Relaxed structures from a DFT study of NH2 adsorbed on Al-terminated Al3Ta(110)

They can include metastable forms and reference structures, such as a clean host or a free molecule. Learned potentials proposed many of the starting structures, and made any amorphous part.

A slab (Al66H2NTa18), relaxed in rev-vdW-DF2 with the first 48 atoms held:
87
Lattice="10.8783 0 0 -2.7196 12.8247 0 0 0 25" pbc="T T F"
Al 1.36 2.138 6
Al 4.079 2.138 6
Al 6.799 2.138 6
Al 9.518 2.138 6
Al -1.36 6.412 6
Al 1.36 6.412 6
Al 4.079 6.412 6
Al 6.799 6.412 6
Al -1.36 10.687 6
Al 1.36 10.687 6
Al 4.079 10.687 6
Al 6.799 10.687 6
Al 0 0 7.36
Ta 2.72 0 7.36
Al 5.439 0 7.36
Ta 8.159 0 7.36
Ta 0 4.275 7.36
Al 2.72 4.275 7.36
Ta 5.439 4.275 7.36
Al 8.159 4.275 7.36
Al 0 8.55 7.36
Ta 2.72 8.55 7.36
Al 5.439 8.55 7.36
Ta 8.159 8.55 7.36
Al 1.36 2.138 8.72
Al 4.079 2.138 8.72
Al 6.799 2.138 8.72
Al 9.518 2.138 8.72
Al -1.36 6.412 8.72
Al 1.36 6.412 8.72
Al 4.079 6.412 8.72
Al 6.799 6.412 8.72
Al -1.36 10.687 8.72
Al 1.36 10.687 8.72
Al 4.079 10.687 8.72
Al 6.799 10.687 8.72
Ta 0 0 10.079
Al 2.72 0 10.079
Ta 5.439 0 10.079
Al 8.159 0 10.079
Al 0 4.275 10.079
Ta 2.72 4.275 10.079
Al 5.439 4.275 10.079
Ta 8.159 4.275 10.079
Ta 0 8.55 10.079
Al 2.72 8.55 10.079
Ta 5.439 8.55 10.079
Al 8.159 8.55 10.079
Al 1.365 2.138 11.412
Al 4.083 2.14 11.412
Al 6.798 2.139 11.41
Al 9.517 2.14 11.412
Al -1.357 6.414 11.411
Al 1.361 6.411 11.412
Al 4.08 6.41 11.41
Al 6.798 6.417 11.41
Al -1.366 10.69 11.436
Al 1.356 10.687 11.417
Al 4.087 10.689 11.418
Al 6.809 10.687 11.435
Ta 8.166 8.539 12.741
Ta 0.01 4.263 12.798
Ta 5.443 4.275 12.788
Ta 2.723 8.541 12.791
Ta 0.008 12.822 12.784
Ta 5.444 12.822 12.784
Al 0.005 0.007 12.909
Al 2.728 4.272 13
Al 8.163 4.277 13.006
Al -0.003 8.563 13.022
Al 5.455 8.565 13.02
Al 2.726 12.822 13.001
Al 4.091 2.133 14.046
Al 6.808 2.131 14.045
Al -1.362 6.422 14.048
Al 1.362 6.41 14.047
Al 4.096 6.414 14.046
Al 6.818 6.426 14.045
Al 1.374 2.129 14.056
Al 9.519 2.129 14.055
Al -1.342 10.703 14.148
Al 1.378 10.7 14.059
Al 4.076 10.701 14.059
Al 6.796 10.701 14.147
N 8.165 10.861 15.582
H 8.164 10.05 16.212
H 8.163 11.713 16.157

A slab (Al66H2NTa18), relaxed in rev-vdW-DF2 with the first 48 atoms held:
87
Lattice="10.8783 0 0 -2.7196 12.8247 0 0 0 25" pbc="T T F"
Al 1.36 2.138 6
Al 4.079 2.138 6
Al 6.799 2.138 6
Al 9.518 2.138 6
Al -1.36 6.412 6
Al 1.36 6.412 6
Al 4.079 6.412 6
Al 6.799 6.412 6
Al -1.36 10.687 6
Al 1.36 10.687 6
Al 4.079 10.687 6
Al 6.799 10.687 6
Al 0 0 7.36
Ta 2.72 0 7.36
Al 5.439 0 7.36
Ta 8.159 0 7.36
Ta 0 4.275 7.36
Al 2.72 4.275 7.36
Ta 5.439 4.275 7.36
Al 8.159 4.275 7.36
Al 0 8.55 7.36
Ta 2.72 8.55 7.36
Al 5.439 8.55 7.36
Ta 8.159 8.55 7.36
Al 1.36 2.138 8.72
Al 4.079 2.138 8.72
Al 6.799 2.138 8.72
Al 9.518 2.138 8.72
Al -1.36 6.412 8.72
Al 1.36 6.412 8.72
Al 4.079 6.412 8.72
Al 6.799 6.412 8.72
Al -1.36 10.687 8.72
Al 1.36 10.687 8.72
Al 4.079 10.687 8.72
Al 6.799 10.687 8.72
Ta 0 0 10.079
Al 2.72 0 10.079
Ta 5.439 0 10.079
Al 8.159 0 10.079
Al 0 4.275 10.079
Ta 2.72 4.275 10.079
Al 5.439 4.275 10.079
Ta 8.159 4.275 10.079
Ta 0 8.55 10.079
Al 2.72 8.55 10.079
Ta 5.439 8.55 10.079
Al 8.159 8.55 10.079
Al 1.362 2.135 11.41
Al 4.077 2.136 11.412
Al 6.795 2.136 11.412
Al 9.521 2.136 11.412
Al 1.354 6.412 11.418
Al 4.085 6.411 11.417
Al 6.808 6.41 11.437
Al 9.511 6.411 11.435
Al -1.358 10.684 11.411
Al 1.36 10.688 11.41
Al 4.08 10.69 11.412
Al 6.797 10.684 11.412
Ta 8.158 8.559 12.742
Ta 2.722 0 12.787
Ta 8.156 0.012 12.798
Ta 0.002 4.277 12.784
Ta 5.438 4.278 12.784
Ta 2.722 8.558 12.792
Al 8.16 4.269 12.908
Al 0.002 -0.001 13.005
Al 5.437 0.004 13
Al 2.719 4.277 13
Al -0.009 8.534 13.021
Al 5.449 8.537 13.023
Al 1.36 2.143 14.045
Al 4.076 2.142 14.046
Al -1.369 10.674 14.046
Al 1.353 10.685 14.046
Al 4.087 10.69 14.047
Al 6.811 10.678 14.048
Al 6.795 2.146 14.057
Al 9.527 2.147 14.055
Al -1.349 6.398 14.149
Al 1.372 6.398 14.06
Al 4.07 6.398 14.059
Al 6.79 6.397 14.15
N 8.16 6.24 15.585
H 8.16 5.392 16.166
H 8.161 7.055 16.21
